Relaxed structures: P21/c As2Se3(010) on R-3m Sr2NBr(10-14)

2 cells of As2Se3(010) on 3 of Sr2NBr(10-14), with [100] along [20-2-1]; the film is strained by −0.3% and −3.0% in the plane and +1.3% along its normal. The learned potential PET-MAD placed the film on the substrate, for up to three pairs of terminations. DFT then relaxed up to 6 Å on each side of the interface, with the rest of the substrate held and the rest of the film rigid, and the same atoms of each slab alone.

The interface (40 As, 21 Br, 21 N, 60 Se and 42 Sr atoms), relaxed in r2SCAN+rVV10:
184
Lattice="0 8.5768 0 -11.7692 0 0 0 0 57.6" pbc="T T F"
Br -7.851 2.003 7.04
Br -3.928 2.003 7.04
Br -0.005 2.003 7.04
Sr -9.806 4.688 7.064
Sr -5.883 4.688 7.064
Sr -1.96 4.688 7.064
N -7.849 6.227 7.474
N -3.926 6.227 7.474
N -0.003 6.227 7.474
Sr -9.811 8.01 7.51
Sr -5.888 8.01 7.51
Sr -1.965 8.01 7.51
Sr -7.85 6.427 9.945
Sr -3.927 6.427 9.945
Sr -0.004 6.427 9.945
Br -9.809 3.846 10.123
Br -5.886 3.846 10.123
Br -1.963 3.846 10.123
N -9.811 8.18 10.135
N -5.888 8.18 10.135
N -1.964 8.18 10.135
Sr -11.768 1.31 10.351
Sr -7.845 1.31 10.351
Sr -3.922 1.31 10.351
Sr -9.808 8.246 12.757
Sr -5.885 8.246 12.757
Sr -1.962 8.246 12.757
N -7.846 1.399 13.015
N -3.923 1.399 13.015
N 0 1.399 13.015
Br -7.846 5.688 13.015
Br -3.923 5.688 13.015
Br 0 5.688 13.015
Sr -9.808 3.128 13.273
Sr -5.885 3.128 13.273
Sr -1.962 3.128 13.273
Sr -7.846 1.464 15.642
Sr -3.923 1.464 15.642
Sr 0 1.464 15.642
N -9.808 3.193 15.9
N -5.885 3.193 15.9
N -1.962 3.193 15.9
Br -9.808 7.482 15.9
Br -5.885 7.482 15.9
Br -1.962 7.482 15.9
Sr -7.846 4.923 16.158
Sr -3.923 4.923 16.158
Sr 0 4.923 16.158
Sr -9.808 3.259 18.527
Sr -5.885 3.259 18.527
Sr -1.962 3.259 18.527
Br -7.846 0.7 18.785
Br -3.923 0.7 18.785
Br 0 0.7 18.785
N -7.846 4.988 18.785
N -3.923 4.988 18.785
N 0 4.988 18.785
Sr -9.808 6.717 19.043
Sr -5.885 6.717 19.043
Sr -1.962 6.717 19.043
Sr -0.004 5.042 21.406
Sr -7.838 5.064 21.421
Sr -3.933 5.063 21.439
N -9.79 6.767 21.647
Br -9.791 2.501 21.693
Br -5.88 2.482 21.708
Br -1.989 2.504 21.71
N -5.881 6.812 21.722
N -1.988 6.769 21.66
Sr -0.01 8.539 21.812
Sr -7.845 8.516 21.918
Sr -3.924 8.513 21.933
N -0.009 0.064 24.235
Sr -9.884 6.842 24.226
Sr -1.892 6.851 24.259
Sr -5.897 6.912 24.432
N -7.83 0.108 24.454
N -3.939 0.112 24.49
Br -0.007 4.299 24.532
Br -7.809 4.35 24.492
Br -3.963 4.359 24.577
Sr -9.903 1.613 24.836
Sr -5.891 1.764 24.826
Sr -1.861 1.62 24.877
Se -9.224 7.868 27.087
Se -2.458 7.859 27.196
Se -9.336 3.655 27.322
Se -2.362 3.649 27.438
As -7.514 0.818 27.652
As -4.185 0.814 27.717
As -7.5 5.123 27.901
As -4.181 5.137 28.03
Se -11.733 1.524 28.355
Se -11.736 5.879 28.366
Se -5.862 7.953 28.703
Se -5.858 3.642 28.95
As -10.082 7.359 29.374
As -10.059 2.93 29.492
As -1.582 7.327 29.46
As -1.615 2.87 29.578
Se -8.29 1.388 29.925
Se -8.352 5.804 30.026
Se -3.413 1.369 30.057
Se -3.338 5.8 30.183
Se -11.365 1.008 32.141
Se -11.365 5.296 32.141
Se -6.11 0.973 32.466
Se -6.11 5.262 32.466
As -1.264 3.759 33.022
As -1.264 8.047 33.022
Se -8.695 3.022 33.261
As -4.478 3.699 33.281
Se -8.695 7.31 33.261
As -4.478 7.988 33.281
Se -2.811 0.871 34.284
As -10.362 1.563 34.263
Se -2.811 5.159 34.284
As -10.362 5.851 34.263
As -7.15 1.615 34.524
As -7.15 5.903 34.524
Se -0.225 3.12 35.081
Se -0.225 7.409 35.081
Se -5.473 3.144 35.405
Se -5.473 7.432 35.405
Se -9.048 3.337 37.198
Se -9.048 7.626 37.198
Se -2.525 3.377 37.519
Se -2.525 7.665 37.519
As -7.379 0.588 38.075
As -7.379 4.876 38.075
As -4.165 0.645 38.333
Se -11.715 1.328 38.316
As -4.165 4.934 38.333
Se -11.715 5.616 38.316
As -10.047 2.785 39.322
Se -5.83 3.473 39.339
As -10.047 7.074 39.322
Se -5.83 7.761 39.339
As -1.493 2.732 39.579
As -1.493 7.02 39.579
Se -8.409 1.229 40.137
Se -8.409 5.518 40.137
Se -3.163 1.195 40.458
Se -3.163 5.484 40.458
Se -11.365 1.008 42.254
Se -11.365 5.296 42.254
Se -6.11 0.973 42.579
Se -6.11 5.262 42.579
As -1.264 3.759 43.135
As -1.264 8.047 43.135
Se -8.695 3.022 43.373
As -4.478 3.699 43.394
Se -8.695 7.31 43.373
As -4.478 7.988 43.394
Se -2.811 0.871 44.396
As -10.362 1.563 44.376
Se -2.811 5.159 44.396
As -10.362 5.851 44.376
As -7.15 1.615 44.636
As -7.15 5.903 44.636
Se -0.225 3.12 45.194
Se -0.225 7.409 45.194
Se -5.473 3.144 45.518
Se -5.473 7.432 45.518
Se -9.003 3.58 47.4
Se -9.003 7.868 47.4
Se -2.433 3.597 47.619
Se -2.433 7.885 47.619
As -7.316 0.821 48.266
As -7.316 5.109 48.266
As -4.093 0.869 48.433
As -4.093 5.157 48.433
Se -11.637 1.538 48.534
Se -11.637 5.827 48.534
Se -5.745 3.683 49.443
Se -5.745 7.972 49.443
As -9.971 3.002 49.52
As -9.971 7.29 49.52
As -1.459 2.977 49.708
As -1.459 7.265 49.708
Se -8.307 1.448 50.346
Se -8.307 5.736 50.346
Se -3.129 1.431 50.544
Se -3.129 5.72 50.544

The strained slab of P21/c As2Se3(010) alone (40 As and 60 Se atoms), relaxed in r2SCAN+rVV10:
100
Lattice="0 8.5768 0 -11.7692 0 0 0 0 38.4" pbc="T T F"
Se -9.132 3.463 7.5
Se -9.133 7.751 7.499
Se -2.491 3.481 7.702
Se -2.491 7.769 7.701
As -7.437 0.688 8.312
As -7.436 4.978 8.311
As -4.183 0.722 8.51
As -4.184 5.01 8.509
Se -11.716 1.425 8.587
Se -11.716 5.714 8.586
Se -5.843 3.564 9.523
Se -5.842 7.853 9.524
As -10.073 2.885 9.623
As -10.073 7.173 9.622
As -1.521 2.829 9.779
As -1.521 7.117 9.779
Se -8.397 1.333 10.395
Se -8.397 5.621 10.394
Se -3.235 1.32 10.626
Se -3.236 5.608 10.625
Se -11.446 0.859 12.513
Se -11.446 5.147 12.513
Se -6.191 0.824 12.837
Se -6.191 5.113 12.837
As -1.346 3.61 13.393
As -1.346 7.898 13.393
Se -8.777 2.873 13.632
Se -8.777 7.161 13.632
As -4.559 3.55 13.653
As -4.559 7.839 13.653
As -10.444 1.414 14.634
As -10.444 5.702 14.634
Se -2.892 0.722 14.655
Se -2.892 5.01 14.655
As -7.232 1.466 14.895
As -7.232 5.754 14.895
Se -0.307 2.971 15.452
Se -0.307 7.26 15.452
Se -5.554 2.995 15.776
Se -5.554 7.283 15.776
Se -9.13 3.188 17.57
Se -9.13 7.477 17.57
Se -2.606 3.228 17.89
Se -2.606 7.516 17.89
As -7.461 0.439 18.446
As -7.461 4.727 18.446
As -4.246 0.496 18.705
Se -0.027 1.179 18.688
As -4.246 4.785 18.705
Se -0.027 5.467 18.688
As -10.129 2.636 19.694
Se -5.912 3.323 19.71
As -10.129 6.924 19.694
Se -5.912 7.612 19.71
As -1.575 2.583 19.95
As -1.575 6.871 19.95
Se -8.49 1.08 20.509
Se -8.49 5.369 20.509
Se -3.245 1.046 20.829
Se -3.245 5.335 20.829
Se -11.446 0.859 22.625
Se -11.446 5.147 22.625
Se -6.191 0.824 22.95
Se -6.191 5.113 22.95
As -1.346 3.61 23.506
As -1.346 7.898 23.506
Se -8.777 2.873 23.745
Se -8.777 7.161 23.745
As -4.559 3.55 23.765
As -4.559 7.839 23.765
As -10.444 1.414 24.747
As -10.444 5.702 24.747
Se -2.892 0.722 24.768
Se -2.892 5.01 24.768
As -7.232 1.466 25.008
As -7.232 5.754 25.008
Se -0.307 2.971 25.565
Se -0.307 7.26 25.565
Se -5.554 2.995 25.889
Se -5.554 7.283 25.889
Se -9.085 3.43 27.771
Se -9.085 7.719 27.771
Se -2.514 3.447 27.991
Se -2.514 7.736 27.991
As -7.398 0.672 28.637
As -7.398 4.96 28.637
As -4.175 0.72 28.804
As -4.175 5.008 28.804
Se -11.718 1.389 28.905
Se -11.718 5.677 28.905
Se -5.827 3.534 29.814
Se -5.827 7.823 29.814
As -10.052 2.853 29.891
As -10.052 7.141 29.891
As -1.541 2.828 30.079
As -1.541 7.116 30.079
Se -8.388 1.298 30.718
Se -8.388 5.587 30.718
Se -3.211 1.282 30.915
Se -3.211 5.571 30.915
